Relaxed crystal structures

BiInS2 (P21/m), relaxed in r2SCAN+rVV10:
{"group": "P2_1/m", "cell": {"a": 6.472, "b": 3.796, "c": 8.742, "beta": 106}, "sites": [["Bi", "2e", 0.2081, 0.25, 0.004], ["In", "2e", 0.7494, 0.25, 0.4918], ["S", "2e", 0.1419, 0.25, 0.6758], ["S", "2e", 0.3466, 0.25, 0.3331]]}

La3BiS3 (R3c), relaxed in r2SCAN+rVV10:
{"group": "R3c", "cell": {"a": 12.591, "c": 8.045}, "sites": [["La", "18b", 0.8266, 0.0493, 0.4167], ["Bi", "6a", 0, 0, 0.1563], ["S", "18b", 0.8852, 0.2659, 0.6205]]}

Ac3BiS3 (R3c), relaxed in r2SCAN+rVV10:
{"group": "R3c", "cell": {"a": 12.998, "c": 8.362}, "sites": [["Ac", "18b", 0.8284, 0.0497, 0.4167], ["Bi", "6a", 0, 0, 0.1567], ["S", "18b", 0.8867, 0.2663, 0.6217]]}

La3BiS3 (Cc), no spin, relaxed in r2SCAN+rVV10:
{"group": "Cc", "cell": {"a": 9.074, "b": 13.063, "c": 7.694, "beta": 125.55}, "sites": [["La", "4a", 0, 0.0695, 0], ["La", "4a", 0.0343, 0.3674, 0.8707], ["La", "4a", 0.3389, 0.1838, 0.7303], ["Bi", "4a", 0.2151, 0.4238, 0.6175], ["S", "4a", 0.1896, 0.249, 0.264], ["S", "4a", 0.2887, 0.0034, 0.4689], ["S", "4a", 0.4754, 0.3204, 0.13]]}

InMo3S3 (P63/m), relaxed in r2SCAN+rVV10:
{"group": "P6_3/m", "cell": {"a": 8.543, "c": 4.43}, "sites": [["In", "2c", "1/3", "2/3", 0.25], ["Mo", "6h", 0.0389, 0.1951, 0.25], ["S", "6h", 0.3675, 0.2915, 0.25]]}

BiPaS4 (Pmc21), relaxed in r2SCAN+rVV10:
{"group": "Pmc2_1", "cell": {"a": 4.119, "b": 8.675, "c": 7.304}, "sites": [["Pa", "2a", 0, 0.8686, 0.25], ["Bi", "2b", 0.5, 0.3486, 0.2891], ["S", "2a", 0, 0.1621, 0.1287], ["S", "2b", 0.5, 0.3053, 0.8411], ["S", "2a", 0, 0.6033, 0.0295], ["S", "2b", 0.5, 0.9223, 0.9677]]}

BiPa2S6 (P-3), relaxed in r2SCAN+rVV10:
{"group": "P-3", "cell": {"a": 7.482, "c": 7.934}, "sites": [["Bi", "2c", 0, 0, 0.201], ["Pa", "2d", "1/3", "2/3", 0.1323], ["Pa", "2d", "1/3", "2/3", 0.6198], ["S", "6g", 0.0855, 0.3938, 0.3755], ["S", "6g", 0.0864, 0.3983, 0.8757]]}

InPa2S6 (P-3), relaxed in r2SCAN+rVV10:
{"group": "P-3", "cell": {"a": 7.2, "c": 4.099}, "sites": [["In", "1b", 0, 0, 0.5], ["Pa", "2d", "1/3", "2/3", 0.7507], ["S", "6g", 0.0803, 0.3813, 0.2476]]}

BiPa2S6 (P-62m), no spin, relaxed in r2SCAN+rVV10:
{"group": "P-62m", "cell": {"a": 7.233, "c": 4.073}, "sites": [["Bi", "1a", 0, 0, 0], ["Pa", "2d", "1/3", "2/3", 0.5], ["S", "3f", 0.5878, 0, 0], ["S", "3g", 0.2654, 0, 0.5]]}

BiPa2S6 (P-1), relaxed in r2SCAN+rVV10:
{"group": "P-1", "cell": {"a": 8.464, "b": 7.484, "c": 7.923, "alpha": 90.02, "beta": 117.86, "gamma": 116.21}, "sites": [["Bi", "2i", -0.0037, -0.0022, 0.2013], ["Pa", "2i", 0.34, 0.6734, 0.2975], ["Pa", "2i", 0.3269, 0.6599, 0.7872], ["S", "2i", 0.0883, 0.3944, 0.4177], ["S", "2i", 0.6048, 0.6939, 0.1751], ["S", "2i", 0.3058, 0.9122, 0.5281], ["S", "2i", 0.0831, 0.3968, 0.9195], ["S", "2i", 0.6033, 0.6863, 0.68], ["S", "2i", 0.3139, 0.9157, 0.0329]]}

BiPa2S6 (C2/m), relaxed in r2SCAN+rVV10:
{"group": "C2/m", "cell": {"a": 12.809, "b": 3.859, "c": 8.575, "beta": 93.81}, "sites": [["Bi", "2a", 0, 0, 0], ["Pa", "4i", 0.2702, 0, 0.2783], ["S", "4i", 0.9176, 0, 0.2874], ["S", "4i", 0.66, 0, 0.0487], ["S", "4i", 0.6568, 0, 0.414]]}
